Relaxed structures from a DFT study of EtOH adsorbed on amorphous SiO2 with 4.1 Si-CH3 per nm²

They can include metastable forms and reference structures, such as a clean host or a free molecule. Learned potentials proposed many of the starting structures, and made any amorphous part.

A slab (C8H30O55Si29), relaxed in r2SCAN+rVV10 with the first 34 atoms held:
122
Lattice="12.0481 0 0 -0.1842 12.0409 0 0 0 32" pbc="T T F"
H 6.495 8.504 5
H 1.397 2.37 5.221
H 5.891 4.253 5.189
H 11.44 11.547 5.236
O 0.269 11.591 5.618
O 0.771 2.226 5.933
O 8.161 3.645 6.092
H 10.633 4.226 6.212
Si 6.606 3.958 6.436
Si 6.571 8.685 6.449
Si 0.771 0.764 6.654
O 7.192 10.182 6.744
H 2.94 4.14 6.884
Si 9.444 3.98 7.027
O 5.941 2.668 7.147
O 7.549 7.546 7.092
O 5.076 8.57 7.086
O 2.237 0.405 7.21
O 6.488 5.182 7.481
O 9.145 0.083 7.704
O 11.695 0.874 7.784
O 9.067 5.368 7.81
O 3.884 10.753 7.875
O 9.703 2.679 7.951
Si 7.654 6.183 7.968
Si 7.948 10.878 8
Si 3.326 0.06 8.346
Si 10.2 1.178 8.301
Si 4.285 9.267 8.312
O 8.806 9.659 8.647
O 2.967 8.441 8.835
O 6.863 11.426 9.101
O 5.329 9.28 9.562
O 2.308 11.819 9.685
Si 2.995 4.304 8.332
O 2.99 5.897 8.488
O 4.47 1.164 8.658
Si 5.355 2.518 8.667
O 4.362 3.742 8.988
O 1.77 3.618 9.145
O 7.334 6.45 9.531
Si 2.84 7.033 9.596
O 6.506 2.623 9.821
O 10.327 1.084 9.901
Si 9.222 9.485 10.204
O 1.406 6.827 10.327
O 10.7 10.051 10.439
O 11.697 3.273 10.559
O 4.134 7.033 10.594
Si 1.266 3.341 10.662
O 9.042 7.974 10.717
Si 7.104 11.456 10.712
O 9.01 3.143 10.821
Si 10.434 2.335 10.928
Si 4.979 8.401 10.916
Si 7.568 2.406 11.031
Si 7.706 7.086 10.968
Si 2.023 0.326 11.127
O 7.924 0.84 11.065
O 8.199 10.353 11.093
O 1.968 1.962 11.198
O 0.337 11.863 11.352
O 6.419 7.954 11.512
O 1.643 4.604 11.639
Si 11.455 10.617 11.748
O 5.884 11.228 11.746
Si 1.164 6.163 11.797
O 3.976 9.258 11.851
O 8.062 6.001 12.09
O 0.331 9.37 12.196
O 2.795 11.676 12.244
O 10.743 1.782 12.401
O 11.726 6.207 12.447
O 7.053 2.718 12.545
H 3.834 3.84 12.567
O 1.961 7.225 12.765
Si 3.385 10.319 12.931
O 10.415 11.204 12.862
H 10.395 4.316 13.18
H 8.906 3.462 13.289
Si 1.167 8.56 13.321
Si 6.001 11.19 13.408
Si 10.334 0.664 13.503
Si 8.581 5.855 13.642
C 3.941 3.882 13.657
H 3.611 5.821 13.652
H 7.118 9.07 13.679
H 8.319 10.349 13.719
O 8.773 0.973 13.848
C 9.473 4.245 13.758
O 6.226 0.668 13.941
Si 7.362 1.808 13.905
H 5.016 3.879 13.873
O 2.271 9.592 13.86
O 4.566 10.674 13.946
H 3.724 1.764 13.965
H 2.206 2.681 14.036
Si 11.345 6.642 14.016
O 9.752 6.958 14.012
C 7.316 10.08 14.039
O 3.334 5.064 14.178
C 3.266 2.695 14.299
O 0.081 8.039 14.39
H 6.325 5.449 14.56
H 6.759 7.154 14.626
H 0.378 0.691 14.768
H 9.729 3.957 14.776
C 7.142 6.141 14.765
H 11.916 4.372 14.888
C 11.37 0.835 15.009
H 7.28 10.069 15.132
C -0.05 5.404 15.222
H 3.349 2.753 15.387
H 1.012 5.614 15.364
H 11.258 1.822 15.461
C 7.163 2.726 15.487
H 6.117 3.012 15.612
H 7.778 3.608 15.619
H 11.097 0.086 15.754
H 7.421 6.038 15.816
H 11.504 5.498 16.192
H 7.401 2.02 16.287

A slab (C8H30O55Si29), relaxed in r2SCAN+rVV10 with the first 34 atoms held:
122
Lattice="12.0481 0 0 -0.1842 12.0409 0 0 0 32" pbc="T T F"
H 6.495 8.504 5
H 1.397 2.37 5.221
H 5.891 4.253 5.189
H 11.44 11.547 5.236
O 0.269 11.591 5.618
O 0.771 2.226 5.933
O 8.161 3.645 6.092
H 10.633 4.226 6.212
Si 6.606 3.958 6.436
Si 6.571 8.685 6.449
Si 0.771 0.764 6.654
O 7.192 10.182 6.744
H 2.94 4.14 6.884
Si 9.444 3.98 7.027
O 5.941 2.668 7.147
O 7.549 7.546 7.092
O 5.076 8.57 7.086
O 2.237 0.405 7.21
O 6.488 5.182 7.481
O 9.145 0.083 7.704
O 11.695 0.874 7.784
O 9.067 5.368 7.81
O 3.884 10.753 7.875
O 9.703 2.679 7.951
Si 7.654 6.183 7.968
Si 7.948 10.878 8
Si 3.326 0.06 8.346
Si 10.2 1.178 8.301
Si 4.285 9.267 8.312
O 8.806 9.659 8.647
O 2.967 8.441 8.835
O 6.863 11.426 9.101
O 5.329 9.28 9.562
O 2.308 11.819 9.685
Si 3.001 4.316 8.331
O 3.017 5.91 8.467
O 4.471 1.162 8.658
Si 5.356 2.517 8.666
O 4.358 3.738 8.988
O 1.766 3.673 9.167
O 7.331 6.459 9.526
Si 2.858 7.029 9.592
O 6.51 2.629 9.815
O 10.332 1.086 9.901
Si 9.226 9.489 10.204
O 1.43 6.788 10.332
O 10.704 10.057 10.437
O 11.704 3.272 10.577
O 4.149 7.032 10.588
Si 1.272 3.343 10.673
O 9.046 7.978 10.716
Si 7.106 11.457 10.71
O 9.015 3.143 10.82
Si 10.437 2.331 10.936
Si 4.984 8.402 10.919
Si 7.569 2.412 11.026
Si 7.707 7.09 10.963
Si 2.029 0.328 11.129
O 7.919 0.844 11.061
O 8.206 10.36 11.093
O 1.992 1.966 11.178
O 0.34 11.874 11.352
O 6.427 7.963 11.514
O 1.649 4.583 11.706
Si 11.462 10.623 11.745
O 5.886 11.22 11.744
Si 1.168 6.16 11.81
O 3.97 9.256 11.846
O 8.063 5.987 12.065
O 0.35 9.374 12.174
O 2.801 11.677 12.246
O 10.734 1.774 12.407
O 11.72 6.208 12.444
O 7.047 2.727 12.537
O 1.952 7.21 12.792
Si 3.385 10.316 12.929
O 10.423 11.2 12.865
H 10.412 4.317 13.182
H 8.935 3.443 13.297
Si 1.163 8.564 13.316
Si 6.001 11.189 13.405
Si 10.325 0.659 13.512
H 1.926 3.453 13.458
H 3.747 2.069 13.56
Si 8.57 5.839 13.619
H 7.111 9.072 13.71
H 8.321 10.344 13.706
O 8.754 0.964 13.832
C 9.487 4.244 13.755
O 6.209 0.673 13.926
Si 7.352 1.809 13.891
O 2.269 9.592 13.86
O 4.57 10.661 13.944
Si 11.316 6.663 14.004
O 9.722 6.966 13.986
C 7.321 10.089 14.045
O 1.907 2.823 14.187
O 0.051 8.062 14.37
C 3.256 2.442 14.467
H 6.306 5.399 14.454
H 6.72 7.106 14.591
C 7.107 6.093 14.717
H 0.338 0.755 14.806
H 3.822 3.316 14.821
H 9.745 3.972 14.777
H -0.025 4.423 14.888
C 11.322 0.827 15.038
H 7.299 10.101 15.137
H 2.711 0.483 15.162
C 11.933 5.444 15.252
C 3.231 1.37 15.527
H 11.162 1.797 15.512
C 7.139 2.738 15.463
H 6.129 3.15 15.508
H 0.878 5.765 15.573
H 7.844 3.54 15.651
H 11.066 0.044 15.755
H 4.246 1.073 15.793
H 7.351 5.958 15.772
H 11.295 5.44 16.139
H 7.226 2.009 16.273
H 2.717 1.729 16.42

A slab (C8H30O55Si29), relaxed in r2SCAN+rVV10 with the first 34 atoms held:
122
Lattice="12.0481 0 0 -0.1842 12.0409 0 0 0 32" pbc="T T F"
H 6.495 8.504 5
H 1.397 2.37 5.221
H 5.891 4.253 5.189
H 11.44 11.547 5.236
O 0.269 11.591 5.618
O 0.771 2.226 5.933
O 8.161 3.645 6.092
H 10.633 4.226 6.212
Si 6.606 3.958 6.436
Si 6.571 8.685 6.449
Si 0.771 0.764 6.654
O 7.192 10.182 6.744
H 2.94 4.14 6.884
Si 9.444 3.98 7.027
O 5.941 2.668 7.147
O 7.549 7.546 7.092
O 5.076 8.57 7.086
O 2.237 0.405 7.21
O 6.488 5.182 7.481
O 9.145 0.083 7.704
O 11.695 0.874 7.784
O 9.067 5.368 7.81
O 3.884 10.753 7.875
O 9.703 2.679 7.951
Si 7.654 6.183 7.968
Si 7.948 10.878 8
Si 3.326 0.06 8.346
Si 10.2 1.178 8.301
Si 4.285 9.267 8.312
O 8.806 9.659 8.647
O 2.967 8.441 8.835
O 6.863 11.426 9.101
O 5.329 9.28 9.562
O 2.308 11.819 9.685
Si 2.994 4.306 8.334
O 2.99 5.899 8.484
O 4.47 1.164 8.659
Si 5.355 2.519 8.666
O 4.361 3.742 8.986
O 1.771 3.631 9.162
O 7.33 6.456 9.527
Si 2.849 7.033 9.596
O 6.507 2.63 9.819
O 10.328 1.082 9.901
Si 9.226 9.485 10.203
O 1.417 6.824 10.334
O 10.707 10.042 10.434
O 11.701 3.267 10.576
O 4.143 7.033 10.588
Si 1.271 3.341 10.677
O 9.041 7.975 10.718
Si 7.107 11.456 10.71
O 9.014 3.14 10.823
Si 10.435 2.328 10.934
Si 4.981 8.401 10.919
Si 7.567 2.41 11.028
Si 7.703 7.088 10.965
Si 2.025 0.321 11.129
O 7.916 0.844 11.061
O 8.211 10.361 11.092
O 1.973 1.958 11.203
O 0.339 11.859 11.352
O 6.423 7.961 11.515
O 1.64 4.598 11.671
Si 11.464 10.606 11.744
O 5.89 11.217 11.745
Si 1.158 6.162 11.798
O 3.971 9.258 11.85
O 8.063 5.987 12.07
O 0.351 9.361 12.18
O 2.796 11.675 12.25
O 10.735 1.765 12.405
O 11.707 6.217 12.425
O 7.051 2.724 12.543
O 1.948 7.195 12.798
Si 3.38 10.314 12.936
O 10.423 11.184 12.862
H 10.4 4.313 13.161
H 8.932 3.43 13.298
Si 1.165 8.551 13.322
Si 5.999 11.187 13.405
Si 10.322 0.642 13.501
H 4.547 3.635 13.572
Si 8.567 5.83 13.624
H 2.407 2.333 13.693
C 9.485 4.233 13.748
H 8.313 10.325 13.696
O 8.75 0.938 13.821
H 7.086 9.071 13.758
O 6.195 0.68 13.921
Si 7.36 1.804 13.896
H 3.173 4.7 13.856
O 2.269 9.58 13.864
O 4.566 10.67 13.945
Si 11.32 6.652 13.992
O 9.725 6.946 14.005
C 7.316 10.094 14.059
C 3.766 3.893 14.293
O 0.05 8.049 14.375
H 6.318 5.362 14.478
H 4.286 1.302 14.624
C 2.899 2.688 14.608
H 6.69 7.08 14.565
C 7.103 6.081 14.719
H 0.349 0.712 14.801
H 9.754 3.965 14.768
H -0.043 4.39 14.807
C 11.333 0.824 15.022
O 3.62 1.637 15.236
H 4.239 4.268 15.203
C -0.067 5.406 15.196
H 7.31 10.139 15.15
H 2.113 2.962 15.317
H 0.956 5.697 15.446
H 11.184 1.803 15.482
C 7.178 2.707 15.484
H 6.124 2.952 15.631
H 7.769 3.607 15.602
H 11.068 0.061 15.757
H 7.35 5.984 15.777
H 11.41 5.405 16.127
H 7.455 2.007 16.277

A slab (C8H30O55Si29), relaxed in r2SCAN+rVV10 with the first 34 atoms held:
122
Lattice="12.0481 0 0 -0.1842 12.0409 0 0 0 32" pbc="T T F"
H 6.495 8.504 5
H 1.397 2.37 5.221
H 5.891 4.253 5.189
H 11.44 11.547 5.236
O 0.269 11.591 5.618
O 0.771 2.226 5.933
O 8.161 3.645 6.092
H 10.633 4.226 6.212
Si 6.606 3.958 6.436
Si 6.571 8.685 6.449
Si 0.771 0.764 6.654
O 7.192 10.182 6.744
H 2.94 4.14 6.884
Si 9.444 3.98 7.027
O 5.941 2.668 7.147
O 7.549 7.546 7.092
O 5.076 8.57 7.086
O 2.237 0.405 7.21
O 6.488 5.182 7.481
O 9.145 0.083 7.704
O 11.695 0.874 7.784
O 9.067 5.368 7.81
O 3.884 10.753 7.875
O 9.703 2.679 7.951
Si 7.654 6.183 7.968
Si 7.948 10.878 8
Si 3.326 0.06 8.346
Si 10.2 1.178 8.301
Si 4.285 9.267 8.312
O 8.806 9.659 8.647
O 2.967 8.441 8.835
O 6.863 11.426 9.101
O 5.329 9.28 9.562
O 2.308 11.819 9.685
Si 3 4.309 8.333
O 3.007 5.903 8.474
O 4.469 1.163 8.658
Si 5.357 2.516 8.665
O 4.363 3.739 8.989
O 1.773 3.646 9.167
O 7.332 6.453 9.528
Si 2.853 7.03 9.591
O 6.514 2.621 9.811
O 10.34 1.093 9.901
Si 9.22 9.486 10.205
O 1.421 6.804 10.325
O 10.697 10.052 10.445
O 11.708 3.285 10.588
O 4.144 7.031 10.588
Si 1.278 3.345 10.682
O 9.044 7.974 10.715
Si 7.104 11.458 10.712
O 9.016 3.146 10.818
Si 10.44 2.341 10.933
Si 4.983 8.4 10.918
Si 7.572 2.407 11.023
Si 7.707 7.086 10.966
Si 2.021 0.319 11.127
O 7.931 0.841 11.058
O 8.196 10.352 11.094
O 1.971 1.956 11.195
O 0.335 11.859 11.357
O 6.424 7.957 11.513
O 1.674 4.595 11.685
O 5.882 11.235 11.745
Si 1.171 6.158 11.798
O 3.974 9.257 11.848
Si 11.45 10.615 11.757
O 8.067 5.993 12.076
O 0.327 9.366 12.203
O 2.789 11.67 12.249
O 10.736 1.779 12.406
O 11.722 6.201 12.429
O 7.042 2.724 12.528
O 1.956 7.207 12.782
Si 3.382 10.312 12.931
O 10.408 11.205 12.868
H 10.386 4.314 13.158
H 8.913 3.441 13.291
Si 1.164 8.55 13.325
H 3.833 2.104 13.418
Si 5.993 11.201 13.408
Si 10.313 0.666 13.507
H 3.705 4.424 13.566
Si 8.568 5.839 13.633
C 9.473 4.236 13.748
H 7.103 9.082 13.703
H 8.312 10.355 13.713
O 8.752 0.984 13.848
H 2.21 2.702 13.807
O 6.205 0.682 13.933
Si 7.34 1.825 13.898
O 2.268 9.583 13.862
O 4.561 10.673 13.945
Si 11.337 6.631 13.999
O 9.744 6.939 14.009
C 7.31 10.097 14.045
C 3.241 2.631 14.176
O 3.772 3.942 14.396
O 0.07 8.025 14.387
H 6.294 5.438 14.485
H 6.746 7.137 14.607
C 7.113 6.116 14.732
H 0.355 0.721 14.772
H 9.745 3.957 14.763
H 11.974 4.356 14.816
C 11.345 0.839 15.017
H 7.282 10.102 15.138
C -0.046 5.378 15.19
H 2.897 0.863 15.341
C 7.105 2.781 15.446
H 6.131 3.275 15.408
H 0.999 5.63 15.39
H 11.212 1.818 15.481
C 3.277 1.876 15.482
H 7.861 3.525 15.673
H 11.089 0.076 15.755
H 7.36 5.982 15.787
H 4.299 1.796 15.854
H 11.472 5.411 16.144
H 2.668 2.379 16.235
H 7.078 2.059 16.266

A slab (C6H24O54Si29), relaxed in r2SCAN+rVV10 with the first 34 atoms held:
113
Lattice="12.0481 0 0 -0.1842 12.0409 0 0 0 28" pbc="T T F"
H 6.495 8.504 5
H 1.397 2.37 5.221
H 5.891 4.253 5.189
H 11.44 11.547 5.236
O 0.269 11.591 5.618
O 0.771 2.226 5.933
O 8.161 3.645 6.092
H 10.633 4.226 6.212
Si 6.606 3.958 6.436
Si 6.571 8.685 6.449
Si 0.771 0.764 6.654
O 7.192 10.182 6.744
H 2.94 4.14 6.884
Si 9.444 3.98 7.027
O 5.941 2.668 7.147
O 7.549 7.546 7.092
O 5.076 8.57 7.086
O 2.237 0.405 7.21
O 6.488 5.182 7.481
O 9.145 0.083 7.704
O 11.695 0.874 7.784
O 9.067 5.368 7.81
O 3.884 10.753 7.875
O 9.703 2.679 7.951
Si 7.654 6.183 7.968
Si 7.948 10.878 8
Si 3.326 0.06 8.346
Si 10.2 1.178 8.301
Si 4.285 9.267 8.312
O 8.806 9.659 8.647
O 2.967 8.441 8.835
O 6.863 11.426 9.101
O 5.329 9.28 9.562
O 2.308 11.819 9.685
Si 2.997 4.306 8.335
O 2.99 5.9 8.479
O 4.469 1.165 8.658
Si 5.356 2.518 8.666
O 4.367 3.745 8.985
O 1.78 3.631 9.171
O 7.331 6.454 9.527
Si 2.85 7.03 9.594
O 6.513 2.622 9.814
O 10.333 1.086 9.901
Si 9.224 9.485 10.204
O 1.421 6.816 10.337
O 10.703 10.048 10.439
O 11.709 3.271 10.581
O 4.147 7.028 10.582
Si 1.28 3.34 10.688
O 9.044 7.974 10.715
Si 7.104 11.454 10.711
O 9.017 3.142 10.82
Si 10.44 2.334 10.932
Si 4.982 8.397 10.916
Si 7.571 2.406 11.025
Si 7.706 7.087 10.963
Si 2.027 0.321 11.131
O 7.923 0.839 11.065
O 8.204 10.355 11.093
O 1.976 1.956 11.214
O 0.339 11.86 11.355
O 6.424 7.958 11.512
O 1.653 4.596 11.683
Si 11.459 10.612 11.748
O 5.884 11.219 11.743
Si 1.169 6.159 11.805
O 3.97 9.249 11.848
O 8.066 5.991 12.072
O 0.338 9.365 12.191
O 2.794 11.664 12.247
O 10.736 1.774 12.406
O 11.718 6.209 12.438
O 7.053 2.722 12.536
O 1.952 7.204 12.797
Si 3.384 10.307 12.931
O 10.415 11.196 12.864
H 10.398 4.317 13.174
H 8.921 3.446 13.295
Si 1.164 8.553 13.323
Si 5.997 11.186 13.404
Si 10.321 0.655 13.503
Si 8.57 5.843 13.626
H 7.113 9.07 13.692
H 8.318 10.346 13.713
O 8.761 0.97 13.849
C 9.478 4.242 13.755
O 6.212 0.667 13.929
Si 7.349 1.806 13.892
O 2.269 9.583 13.865
O 4.568 10.656 13.945
Si 11.324 6.653 13.999
O 9.731 6.957 14.002
C 7.317 10.083 14.041
O 0.06 8.046 14.384
H 6.297 5.435 14.46
H 6.743 7.133 14.606
C 7.111 6.112 14.725
H 0.36 0.71 14.778
H 9.739 3.964 14.774
H -0.046 4.396 14.83
C 11.348 0.826 15.017
H 7.285 10.082 15.133
C 11.961 5.411 15.219
H 11.209 1.803 15.482
C 7.121 2.744 15.457
H 6.106 3.146 15.487
H 0.926 5.709 15.498
H 7.817 3.554 15.643
H 11.089 0.06 15.75
H 7.353 5.968 15.78
H 11.363 5.405 16.133
H 7.206 2.022 16.273
